Relaxed structures: In0.3125Al0.3125Ga0.375As0.3125Sb0.6875/In0.875Al0.125As on InAs(001)

Each layer is strained to the substrate's lattice, and an alloy is one quasirandom cell.

Bulk In0.3125Al0.3125Ga0.375As0.3125Sb0.6875, strained in its (001) plane (5 Al, 5 As, 6 Ga, 5 In and 11 Sb atoms), relaxed in r2SCAN+rVV10:
32
Lattice="8.6069 0 0 0 8.6069 0 0 0 12.259" pbc="T T T"
In 0.153 4.321 0.848
Ga 4.163 4.309 0.857
Al 4.376 8.584 0.889
In 8.543 8.574 0.872
Sb 6.375 4.356 2.334
As 6.353 8.554 2.347
Sb 2.244 0.002 2.43
As 2.248 4.27 2.457
Ga 2.197 6.357 3.788
Al 6.403 6.574 3.794
Ga 2.198 2.204 3.935
In 6.417 2.055 3.964
Sb 0.031 6.556 5.246
As 0.124 2.047 5.332
Sb 4.264 6.472 5.377
As 4.184 2.147 5.451
In 0.027 4.235 6.789
Ga 4.254 4.233 6.793
Al 0.167 0.085 6.859
Al 4.158 0.097 6.874
Sb 6.455 8.572 8.25
Sb 6.345 4.353 8.332
As 2.176 0.033 8.374
Sb 2.242 4.291 8.467
Ga 2.198 6.592 9.841
Ga 2.211 2.029 9.884
Al 6.392 6.47 9.89
In 6.4 2.149 9.966
Sb 0.018 6.465 11.321
Sb 0.114 2.129 11.434
Sb 4.265 6.475 11.523
Sb 4.193 2.122 11.626

A superlattice of the two layers (10 Al, 33 As, 9 Ga, 29 In and 15 Sb atoms), relaxed in r2SCAN:
96
Lattice="8.6069 0 0 0 8.6069 0 0 0 36.3043" pbc="T T T"
Al 4.375 0.005 0.813
In 8.543 0.006 0.79
In 0.104 4.272 0.867
Ga 4.219 4.268 0.912
As 6.351 8.568 2.289
Sb 2.243 0.03 2.366
As 2.242 4.239 2.433
Sb 6.384 4.346 2.408
Ga 2.196 6.366 3.725
Al 6.403 6.61 3.776
Ga 2.198 2.194 3.926
In 6.416 2.023 3.971
Sb 0.04 6.568 5.215
As 0.126 2.042 5.332
Sb 4.253 6.483 5.346
As 4.18 2.139 5.451
Al 0.169 0.081 6.848
In 0.026 4.246 6.771
Ga 4.251 4.241 6.781
Al 4.152 0.092 6.866
Sb 6.453 8.572 8.239
Sb 6.345 4.36 8.328
As 2.172 0.033 8.362
Sb 2.238 4.297 8.463
Ga 2.194 6.605 9.837
Ga 2.205 2.023 9.873
Al 6.391 6.481 9.888
In 6.401 2.148 9.966
Sb 0.019 6.493 11.325
Sb 0.118 2.115 11.443
Sb 4.258 6.501 11.518
Sb 4.183 2.108 11.623
In 0.17 4.333 13.081
Ga 4.142 4.318 13.074
Al 4.365 8.588 13.186
In 8.548 8.577 13.179
Sb 6.365 4.375 14.506
As 2.257 4.292 14.704
As 6.345 8.571 14.653
Sb 2.248 0.006 14.769
Al 6.394 6.535 16.032
Ga 2.221 6.334 16.112
In 6.41 2.139 16.2
Ga 2.211 2.258 16.226
Sb 8.601 6.444 17.501
As 0.1 2.173 17.562
As 4.215 2.268 17.725
Sb 4.322 6.353 17.684
In 0.051 0.082 19.166
In 4.262 0.089 19.218
In 8.599 4.229 19.192
Al 4.296 4.202 19.258
As 6.363 4.248 20.636
As 6.473 0.04 20.661
As 2.231 4.266 20.652
As 2.141 0.033 20.761
In 6.445 6.445 22.134
In 6.449 2.15 22.237
In 2.163 6.427 22.188
In 2.16 2.178 22.288
As 8.591 6.443 23.681
As 4.32 6.454 23.7
As 4.329 2.147 23.795
As 8.583 2.155 23.781
In 4.336 4.334 25.266
In 8.576 4.334 25.261
In 4.33 8.571 25.273
In 8.578 8.569 25.27
As 2.15 4.309 26.733
As 6.46 4.41 26.836
As 2.158 8.596 26.76
As 6.446 8.494 26.863
In 2.168 2.162 28.258
In 6.444 2.164 28.26
In 2.166 6.439 28.269
Al 6.444 6.433 28.27
As 4.408 6.351 29.715
As 8.505 6.454 29.66
As 0.001 2.14 29.753
As 4.308 2.244 29.806
Al 4.318 4.321 31.171
In 8.598 4.324 31.22
In 4.341 8.576 31.183
In 8.569 8.573 31.241
As 2.281 4.321 32.602
As 6.329 4.31 32.614
As 2.179 8.58 32.675
As 6.426 8.589 32.781
In 2.221 2.157 34.152
In 6.387 2.209 34.2
In 2.22 6.439 34.196
In 6.384 6.386 34.243
As 0.011 2.173 35.594
As 0.017 6.411 35.638
As 4.293 2.16 35.823
As 4.279 6.421 35.869
